Relaxed point defects in AgInS2 (Pna21)

Each is one defect in a periodic cell, named by the atoms that it adds and removes. Nearby atoms may have rearranged, and its site needn't be the most stable one. Unless it was free, the lattice is the bulk crystal's, which may come from another functional.

One interstitial As atom (Ag12AsIn12S24, charge -3), loosely relaxed in r2SCAN:
49
Lattice="-7.0493 0 6.7441 0 -8.2986 6.7441 7.0493 8.2986 6.7441" pbc="T T T"
S 0.454 0.893 2.519
Ag -0.644 -1.394 3.339
S -0.354 -5.201 5.713
S -3.89 1.154 5.815
S -0.54 -0.993 5.86
S 2.862 5.286 5.938
S 2.997 0.732 5.988
S -3.854 -2.955 6.187
In 0.581 -3.08 6.603
In -2.841 -0.843 6.813
Ag 0.675 1.273 6.79
Ag 3.669 3.014 6.826
S -6.471 -3.25 8.86
S 0.481 -3.226 9.064
S 4.061 7.395 9.085
S 0.202 1.092 9.229
S -2.939 -5.155 9.266
S -3.111 -0.924 9.252
S 4.315 3.163 9.283
S 3.623 -0.477 9.433
S -3.367 3.023 9.443
Ag -0.662 -1.193 9.926
In -0.57 -5.275 9.983
In -4.034 -7.217 10.079
Ag -4.259 -3.046 10.081
Ag 2.917 -2.84 10.08
In -0.898 3.181 10.104
In 2.473 1.672 10.241
In -4.315 0.958 10.307
Ag 3.697 5.352 10.434
S 1.432 4.095 10.559
S -0.435 -5.065 12.407
S -0.627 -0.877 12.405
S -4.141 -3.053 12.595
S 2.958 1.138 12.691
S -0.986 3.046 12.676
S -0.534 7.191 12.684
In 0.647 4.92 12.94
In 4.105 -0.968 13.321
In 0.498 -2.875 13.418
Ag -6.266 -7.332 13.479
Ag 0.497 1.14 13.477
Ag 4.359 3.115 13.452
Ag -2.71 -4.936 13.687
In -2.729 -1.29 13.84
As -1.106 -2.896 15.364
S 0.667 0.959 16.06
In -0.405 3.077 16.691
Ag -0.888 -0.936 16.956

One interstitial As atom (Ag12AsIn12S24, charge -1), loosely relaxed in r2SCAN:
49
Lattice="-7.0493 0 6.7441 0 -8.2986 6.7441 7.0493 8.2986 6.7441" pbc="T T T"
S 0.364 1.304 2.609
Ag -0.636 -0.932 3.33
S -4.089 1.039 5.757
S 2.986 1.113 5.785
S -0.578 -5.16 5.863
S -0.654 -1.038 5.909
S -0.583 3.242 5.85
S 2.939 5.212 5.915
Ag 0.585 1.081 6.617
Ag 4.216 3.124 6.72
In 0.431 -3.087 6.783
In -2.986 -0.971 6.751
S 3.999 -0.939 8.846
As -4.038 -1.034 9.086
S 3.993 7.303 9.144
S -3.1 -5.247 9.179
S -6.726 -3.156 9.202
S 0.564 -3.157 9.24
S 0.604 1.158 9.194
S 0.489 5.182 9.23
S 4.091 3.101 9.255
S -2.908 3.278 9.366
In 2.985 0.997 9.914
In -4.176 -7.291 10.05
In -4.251 1.317 10.048
Ag 2.882 5.178 10.049
In -0.823 -4.977 10.121
Ag 2.947 -2.821 10.143
In -0.555 3.136 10.122
In 6.397 3.082 10.128
Ag -4.505 -3.567 10.42
S -2.37 -1.739 10.417
Ag 0.023 -0.922 10.395
S 3.089 0.993 12.411
S -0.448 3.175 12.589
S 2.891 5.278 12.563
S -0.606 7.268 12.626
S -4.268 -3.199 12.873
In -2.917 -1.069 12.912
S -0.375 -0.913 12.931
In 4.089 -1.025 13.415
Ag 4.042 3.184 13.382
In 0.589 -3.076 13.501
In 0.593 5.253 13.468
Ag -6.417 -7.247 13.586
Ag -2.922 -5.285 13.602
Ag 0.863 1.251 13.604
S 0.504 1.04 16.089
Ag -0.846 -1.093 16.817

One interstitial As atom (Ag12AsIn12S24, charge +1), loosely relaxed in r2SCAN:
49
Lattice="-7.0493 0 6.7441 0 -8.2986 6.7441 7.0493 8.2986 6.7441" pbc="T T T"
S 0.315 0.929 2.865
Ag -0.854 -1.242 3.581
S 2.993 1.058 5.598
S -0.602 -5.099 5.765
S -3.865 0.686 5.792
S -0.52 3.204 5.998
S 2.909 5.197 5.952
S -0.511 -1.113 6.055
Ag 4.156 3.053 6.646
In 0.65 -3.186 6.755
Ag 0.734 1.073 6.751
In -2.805 -1.338 6.895
Ag -0.094 -7.085 7.185
S 4.06 -0.957 9.115
S 0.546 -3.282 9.231
S -6.617 -3.131 9.233
S 4.115 3.067 9.215
S 3.932 7.278 9.215
S -2.906 -1.112 9.32
S 0.639 1.051 9.301
S 0.584 5.219 9.293
S -2.965 -5.169 9.38
S -2.775 3.233 9.583
In -4.114 1.01 9.787
In -4.128 -7.232 10.007
In 6.445 3.074 10.019
Ag -4.275 -3.096 10.118
In 2.991 1.035 10.079
Ag 2.886 -2.939 10.178
Ag -0.454 -1.115 10.151
In -0.379 3.122 10.171
Ag 2.972 5.102 10.2
In -0.644 -5.191 10.271
S -4.086 -2.952 12.636
S 3.049 0.964 12.562
S -0.446 3.16 12.644
S -0.552 -1.011 12.688
S 2.933 5.092 12.737
S -0.597 7.293 12.74
In -2.936 -0.86 13.371
In 4.073 -1.087 13.477
Ag 0.688 1.062 13.533
In 0.571 5.23 13.505
In 0.592 -3.026 13.563
Ag 4.16 2.99 13.609
Ag -2.701 -4.586 13.919
As -4.661 -6.251 14.075
S 0.567 1.024 16.077
Ag -0.682 -1.072 16.944

One interstitial As atom (Ag12AsIn12S24, charge +3), loosely relaxed in r2SCAN:
49
Lattice="-7.0493 0 6.7441 0 -8.2986 6.7441 7.0493 8.2986 6.7441" pbc="T T T"
S 0.517 1.102 2.572
Ag -0.705 -0.964 3.493
S -0.494 -5.151 5.868
S -4.051 0.936 5.859
S 3.106 0.969 5.941
S -0.51 3.171 5.897
S -0.584 -1.032 6.042
S 2.946 5.18 6.028
In -3.044 -1.236 6.464
In 0.572 -3.133 6.748
Ag 0.766 1.134 6.752
Ag 4.182 3.103 6.844
As -1.584 0.947 8.283
S -3.057 -0.951 9.118
S 0.426 -3.11 9.227
S 4.063 -1.117 9.233
S 0.477 5.322 9.245
S -2.933 -5.2 9.319
S -6.552 -3.018 9.323
S 3.985 7.289 9.301
S 0.644 1.176 9.401
S -2.667 2.709 9.355
S 4.137 3.105 9.362
In -4.125 -7.229 10.096
Ag -0.666 -0.975 10.117
In 6.519 3.176 10.138
In -0.622 -5.156 10.157
Ag -4.2 -3.202 10.179
In 3.257 0.977 10.185
Ag 2.848 5.162 10.166
In -4.339 0.916 10.292
Ag 2.543 -2.709 10.403
In -0.32 3.335 10.352
S 2.993 0.935 12.614
S -4.109 -3.139 12.71
S -0.585 -1.065 12.651
S -0.482 3.15 12.747
S 2.858 5.013 12.71
S -0.607 7.26 12.758
Ag -6.431 -7.248 13.518
Ag -2.95 -5.244 13.51
In 0.585 -3.078 13.511
In -2.9 -1.136 13.504
Ag 0.61 0.983 13.55
Ag 4.212 2.952 13.535
In 4.107 -1.06 13.574
In 0.54 5.248 13.598
S 0.578 1.123 16.071
Ag -0.644 -0.903 16.996

One interstitial As atom (Ag12AsIn12S24, charge -2, atomic moments summing to 0.7 μB), loosely relaxed in r2SCAN:
49
Lattice="-7.0493 0 6.7441 0 -8.2986 6.7441 7.0493 8.2986 6.7441" pbc="T T T"
S 0.404 1.3 2.767
Ag -0.596 -1.004 3.317
S -3.908 1.005 5.585
S -0.571 -1.095 5.927
S 2.937 5.15 5.928
S -0.443 -5.303 6.005
S 2.826 1.138 5.991
In -2.951 -1.179 6.5
Ag 0.387 1.16 6.728
Ag 4.313 3.026 6.712
In 0.519 -3.151 6.812
As -4.737 -0.959 8.271
S 3.928 -1.073 8.987
S 4.034 7.365 9.063
S -3.112 -5.017 9.217
S 0.46 5.14 9.238
S -6.743 -3.286 9.316
S 0.443 -3.085 9.284
S 0.59 1.133 9.293
S 4.166 2.986 9.26
S -2.945 2.973 9.43
Ag 2.933 5.162 9.758
In -4.111 -7.171 9.914
In 2.971 0.96 9.968
Ag 2.876 -3.145 10.11
In -0.823 -5.017 10.183
Ag -4.336 -2.846 10.159
In -4.146 0.889 10.209
In -0.58 3.119 10.199
In 6.431 2.982 10.272
S -2.583 -1.093 10.546
Ag -0.073 -0.932 10.534
S 2.999 5.067 12.274
S 3.073 0.991 12.456
S -0.616 7.311 12.549
S -0.393 3.397 12.64
S -0.695 -4.987 12.665
S -4.215 -3.18 12.776
In -2.936 -0.996 13.122
S -0.361 -0.879 13.066
In 4.11 -1.066 13.337
Ag 4.146 3.157 13.43
In 0.596 -3.073 13.517
Ag 0.792 1.385 13.538
In 0.839 5.486 13.559
Ag -6.186 -7.374 13.671
Ag -3.089 -5.295 13.662
S 0.549 1.029 16.044
Ag -0.801 -1.061 16.763

One interstitial As atom (Ag12AsIn12S24, atomic moments summing to 0.7 μB), loosely relaxed in r2SCAN:
49
Lattice="-7.0493 0 6.7441 0 -8.2986 6.7441 7.0493 8.2986 6.7441" pbc="T T T"
S 0.379 1.255 2.584
Ag -0.684 -0.948 3.319
S -0.562 -5.152 5.846
S -4.075 0.998 5.773
S -0.624 -1.043 5.882
S 2.949 1.081 5.861
S 2.924 5.209 5.912
In -2.979 -1.071 6.59
Ag 0.519 1.105 6.678
Ag 4.194 3.126 6.725
In 0.464 -3.092 6.752
S 3.998 -0.948 8.93
As -3.817 -0.913 9.045
S 3.967 7.308 9.146
S -3.1 -5.207 9.227
S 0.561 -3.178 9.209
S -6.703 -3.126 9.17
S 0.585 1.122 9.234
S 0.452 5.165 9.23
S 4.099 3.125 9.258
S -2.949 3.229 9.349
In 2.982 1.033 9.937
Ag 2.846 5.187 10.035
In -4.174 -7.273 10.054
In -0.797 -5.022 10.107
Ag 2.922 -2.877 10.138
In -0.587 3.116 10.116
In 6.411 3.103 10.115
In -4.331 1.365 10.171
Ag -4.44 -3.268 10.259
S -2.342 -1.734 10.431
Ag 0.088 -0.999 10.445
S 3.081 0.996 12.427
S -0.593 -5.056 12.58
S -0.484 3.149 12.583
S 2.871 5.192 12.563
S -0.61 7.275 12.639
S -4.24 -3.19 12.798
S -0.397 -0.912 12.934
In -2.924 -1.064 13.074
In 4.077 -1.03 13.413
Ag 4.079 3.134 13.436
In 0.549 5.231 13.423
Ag -6.426 -7.23 13.549
In 0.584 -3.086 13.507
Ag -2.94 -5.28 13.571
Ag 0.858 1.252 13.604
S 0.51 1.06 16.087
Ag -0.799 -1.071 16.836

One interstitial As atom (Ag12AsIn12S24, charge +2, atomic moments summing to 0.6 μB), loosely relaxed in r2SCAN:
49
Lattice="-7.0493 0 6.7441 0 -8.2986 6.7441 7.0493 8.2986 6.7441" pbc="T T T"
S 0.516 1.105 2.595
Ag -0.688 -0.994 3.471
S -0.459 -5.151 5.849
S -4.134 0.971 5.761
S -0.522 3.163 5.922
S -0.611 -1.049 6.014
S 2.995 0.981 6.01
S 2.918 5.194 5.993
In -3.088 -1.143 6.455
In 0.555 -3.117 6.756
Ag 4.153 3.108 6.811
Ag 0.628 1.112 6.935
As -1.765 0.804 8.296
S 0.405 -3.112 9.235
S -3.203 -1.019 9.159
S 0.476 5.245 9.25
S -2.919 -5.203 9.322
S -6.497 -3.032 9.297
S 4.128 -1.053 9.289
S -2.702 2.689 9.341
S 4.227 3.155 9.342
S 4.01 7.273 9.265
S 0.858 1.117 9.502
In -4.127 -7.251 10.02
Ag -0.676 -0.977 10.127
In 6.579 3.17 10.118
Ag 2.854 5.155 10.135
In -0.615 -5.161 10.19
In 3.262 1.072 10.202
Ag -4.179 -3.241 10.254
In -4.342 0.927 10.347
In -0.299 3.183 10.285
Ag 2.546 -2.644 10.351
S -0.602 -1.051 12.667
S 3.096 0.978 12.657
S -0.503 3.146 12.708
S 2.881 5.06 12.679
S -4.119 -3.079 12.766
S -0.579 7.234 12.756
Ag -6.46 -7.252 13.55
Ag -3.003 -5.237 13.454
In 0.563 -3.074 13.518
In 4.126 -1.077 13.538
Ag 0.689 1.013 13.452
Ag 4.247 3.057 13.547
In -2.904 -1.075 13.568
In 0.56 5.208 13.568
S 0.586 1.112 15.995
Ag -0.551 -0.926 16.993
